Relaxed structures: Pm-3m HoMg(110) on Pnma SrIn2O4(101)

5 cells of HoMg(110) on 2 of SrIn2O4(101), with [1-1-1] along [010]; the film is strained by +3.2% and −4.1% in the plane and +1.4% along its normal. The learned potential PET-MAD placed the film on the substrate, for up to three pairs of terminations. DFT then relaxed up to 6 Å on each side of the interface, with the rest of the substrate held and the rest of the film rigid, and the same atoms of each slab alone.

The interface (25 Ho, 48 In, 25 Mg, 96 O and 24 Sr atoms), relaxed in r2SCAN+rVV10:
218
Lattice="-6.5497 0 0 -3.2748 -15.1403 0 0 0 50.4" pbc="T T F"
O -5.732 -11.263 7.475
O -2.457 -11.263 7.475
O -5.725 -7.631 7.692
O -2.45 -7.631 7.692
In -7.37 -12.573 8.005
In -4.095 -12.573 8.005
Sr -7.365 -9.381 8.11
Sr -4.09 -9.381 8.11
O -9.007 -13.923 8.599
O -5.732 -13.923 8.599
In -5.732 -6.247 9.046
In -2.457 -6.247 9.046
O -5.731 -4.144 9.418
O -2.456 -4.144 9.418
In -4.093 -2.887 10.005
In -0.818 -2.887 10.005
O -7.368 -11.975 10.065
O -4.093 -11.975 10.065
O -5.73 -9.227 10.266
O -2.455 -9.227 10.266
Sr -7.369 -14.495 10.412
Sr -4.094 -14.495 10.412
O -5.731 -1.515 10.448
O -2.456 -1.515 10.448
O -7.368 -6.43 10.453
O -4.093 -6.43 10.453
In -5.731 -11.309 11.167
In -2.456 -11.309 11.167
In -7.368 -8.473 11.503
In -4.093 -8.473 11.503
Sr -5.73 -5.281 12.099
Sr -2.455 -5.281 12.099
O -4.093 -3.325 12.093
O -0.819 -3.325 12.093
O -9.006 -13.272 12.296
O -5.731 -13.272 12.296
O -7.368 -10.443 12.44
O -4.093 -10.443 12.44
In -5.731 -1.913 12.734
In -2.456 -1.913 12.734
O -5.731 -7.818 12.768
O -2.456 -7.818 12.768
O -4.093 -0.617 13.113
O -0.819 -0.617 13.113
In -7.368 -13.667 13.705
In -4.093 -13.667 13.705
O -7.368 -5.708 13.896
O -4.093 -5.708 13.896
Sr -5.731 -10.17 14.287
Sr -2.456 -10.17 14.287
In -5.731 -6.989 14.75
In -2.456 -6.989 14.75
O -5.731 -2.785 14.763
O -2.456 -2.785 14.763
O -7.368 -11.969 15.014
O -4.093 -11.969 15.014
O -9.006 -14.309 15.104
O -5.731 -14.309 15.104
O -7.368 -8.353 15.355
O -4.093 -8.353 15.355
In -7.368 -4.148 15.368
In -4.093 -4.148 15.368
Sr -4.093 -0.967 15.831
Sr -0.819 -0.967 15.831
O -5.731 -5.429 16.222
O -2.456 -5.429 16.222
In -9.006 -12.611 16.413
In -5.731 -12.611 16.413
O -5.731 -10.52 17.005
O -2.456 -10.52 17.005
O -4.093 -3.236 17.34
O -0.819 -3.236 17.34
In -7.368 -9.172 17.395
In -4.093 -9.172 17.395
O -5.731 -0.597 17.733
O -2.456 -0.597 17.733
O -7.368 -12.994 17.855
O -4.093 -12.994 17.855
O -5.731 -7.801 18.046
O -2.456 -7.801 18.046
Sr -7.368 -5.865 18.112
Sr -4.093 -5.865 18.112
In -5.731 -2.639 18.61
In -2.456 -2.639 18.61
In -7.368 -14.88 18.985
In -4.093 -14.88 18.985
Sr -9.006 -11.654 19.482
Sr -5.731 -11.654 19.482
O -7.368 -9.717 19.549
O -4.093 -9.717 19.549
O -5.731 -4.524 19.739
O -2.456 -4.524 19.739
O -4.093 -1.781 19.862
O -0.819 -1.781 19.862
In -5.731 -8.346 20.199
In -2.456 -8.346 20.199
O -9.006 -14.283 20.255
O -5.731 -14.283 20.255
O -7.368 -6.998 20.59
O -4.093 -6.998 20.59
In -7.368 -4.908 21.181
In -4.093 -4.908 21.181
O -7.368 -12.089 21.372
O -4.093 -12.089 21.372
Sr -5.731 -1.411 21.763
Sr -2.456 -1.411 21.763
In -9.006 -13.37 22.226
In -5.731 -13.37 22.226
O -5.731 -9.166 22.239
O -2.456 -9.166 22.239
O -4.093 -3.209 22.49
O -0.819 -3.209 22.49
O -5.731 -5.55 22.58
O -2.456 -5.55 22.58
O -7.368 -14.734 22.832
O -4.093 -14.734 22.832
In -7.368 -10.529 22.844
In -4.093 -10.529 22.844
Sr -7.368 -7.348 23.307
Sr -4.093 -7.348 23.307
O -9.006 -11.81 23.698
O -5.731 -11.81 23.698
In -5.731 -3.852 23.89
In -2.456 -3.852 23.89
O -5.714 -1.775 24.483
O -2.438 -1.764 24.483
O -7.383 -9.618 24.819
O -4.069 -9.595 24.797
In -4.086 -0.39 24.871
In -0.782 -0.403 24.877
O -5.734 -7.052 25.261
O -2.449 -7.04 25.271
O -7.367 -4.284 25.324
O -4.088 -4.283 25.336
O -5.669 -14.172 25.51
Sr -4.053 -12.276 25.531
O -9.004 -14.239 25.617
Sr -7.364 -12.283 25.593
In -5.726 -9.113 26.063
In -2.452 -9.114 26.119
In -4.067 -6.183 26.45
In -7.386 -6.142 26.49
Sr -2.429 -2.891 26.894
Sr -5.723 -2.836 26.878
O -3.986 -0.989 26.963
O -0.837 -0.952 27.026
O -5.659 -11.031 27.058
O -2.49 -11.026 27.206
O -4.09 -8.285 27.429
O -7.398 -8.239 27.423
In -5.69 -14.74 27.61
O -5.686 -5.697 27.74
O -2.49 -5.571 27.833
O -7.305 -13.425 27.867
In -8.87 -14.929 27.983
O -4.129 -13.551 28.555
O -7.244 -3.474 28.619
In -4.152 -11.272 28.664
In -7.367 -11.52 28.751
O -4.275 -2.948 28.921
Sr -5.755 -7.894 29.144
Sr -2.478 -7.774 29.237
In -5.612 -4.59 29.554
In -2.329 -4.133 29.697
Ho -3.759 -13.844 30.649
Ho -4.69 -1.823 30.654
O -7.384 -9.129 30.803
O -4.223 -9.063 30.765
O -1.732 -6.271 31.195
Ho -5.814 -10.623 31.321
Mg -2.543 -10.504 31.455
Mg -6.953 -13.931 31.68
Mg -1.572 -1.924 31.906
Ho -3.534 -5.285 32.088
Mg -6.792 -4.912 32.113
Ho -7.479 -7.795 32.437
Mg -4.31 -8.217 32.517
O -5.487 -6.549 32.451
Mg -5.902 -0.336 33.939
Mg -4.657 -12.354 34.154
Ho -7.954 -12.412 34.355
Mg -4.007 -3.227 34.462
Ho -2.635 -0.242 34.52
Mg -6.263 -9.584 34.648
Ho -5.38 -6.357 34.724
Mg -2.117 -6.254 34.815
Ho -0.729 -3.285 34.767
Ho -3.016 -9.423 34.862
Mg -6.96 -13.971 37.343
Ho -3.685 -13.971 37.343
Ho -5.65 -10.943 37.343
Mg -2.375 -10.943 37.343
Ho -7.614 -7.915 37.343
Mg -4.34 -7.915 37.343
Mg -6.304 -4.887 37.343
Ho -3.03 -4.887 37.343
Ho -4.995 -1.859 37.343
Mg -1.72 -1.859 37.343
Mg -4.659 -12.451 40.014
Mg -6.624 -9.422 40.014
Mg -2.039 -6.394 40.014
Mg -4.004 -3.366 40.014
Mg -5.969 -0.338 40.014
Ho -7.941 -12.453 40.134
Ho -3.356 -9.425 40.134
Ho -5.321 -6.397 40.134
Ho -0.736 -3.369 40.134
Ho -2.701 -0.341 40.134
Ho -3.682 -13.966 42.669
Ho -5.647 -10.938 42.669
Ho -7.612 -7.91 42.669
Ho -3.027 -4.882 42.669
Ho -4.992 -1.854 42.669
Mg -6.955 -13.962 42.889
Mg -2.371 -10.934 42.889
Mg -4.336 -7.906 42.889
Mg -6.301 -4.878 42.889
Mg -1.716 -1.85 42.889

The strained slab of Pm-3m HoMg(110) alone (25 Ho and 25 Mg atoms), relaxed in r2SCAN+rVV10:
50
Lattice="-6.5497 0 0 -3.2748 -15.1403 0 0 0 25.6" pbc="T T F"
Mg -6.851 -14.127 7.25
Mg -8.816 -11.099 7.25
Mg -4.231 -8.071 7.25
Mg -6.196 -5.043 7.25
Mg -1.611 -2.015 7.25
Ho -3.576 -14.127 7.589
Ho -5.541 -11.099 7.589
Ho -7.506 -8.071 7.589
Ho -2.921 -5.043 7.589
Ho -4.885 -2.015 7.59
Ho -7.832 -12.612 9.992
Ho -3.247 -9.584 9.992
Ho -5.212 -6.556 9.993
Ho -7.176 -3.528 9.991
Ho -2.592 -0.5 9.991
Mg -4.557 -12.612 10.177
Mg -6.521 -9.584 10.177
Mg -1.937 -6.556 10.177
Mg -3.901 -3.528 10.177
Mg -5.866 -0.5 10.177
Mg -6.853 -14.129 12.787
Ho -3.578 -14.129 12.787
Mg -8.817 -11.101 12.787
Ho -5.543 -11.101 12.787
Ho -7.507 -8.073 12.787
Mg -4.233 -8.073 12.787
Mg -6.198 -5.045 12.787
Ho -2.923 -5.045 12.787
Ho -4.888 -2.017 12.787
Mg -1.613 -2.017 12.787
Mg -4.552 -12.609 15.457
Mg -6.517 -9.581 15.457
Mg -1.933 -6.552 15.457
Mg -3.897 -3.524 15.457
Mg -5.862 -0.496 15.457
Ho -7.834 -12.611 15.578
Ho -3.249 -9.583 15.578
Ho -5.214 -6.555 15.578
Ho -7.179 -3.527 15.578
Ho -2.594 -0.498 15.578
Ho -3.575 -14.124 18.113
Ho -5.54 -11.097 18.113
Ho -7.505 -8.068 18.113
Ho -2.92 -5.04 18.113
Ho -4.885 -2.012 18.113
Mg -6.848 -14.12 18.332
Mg -8.813 -11.092 18.332
Mg -4.229 -8.064 18.332
Mg -6.194 -5.036 18.332
Mg -1.609 -2.008 18.332
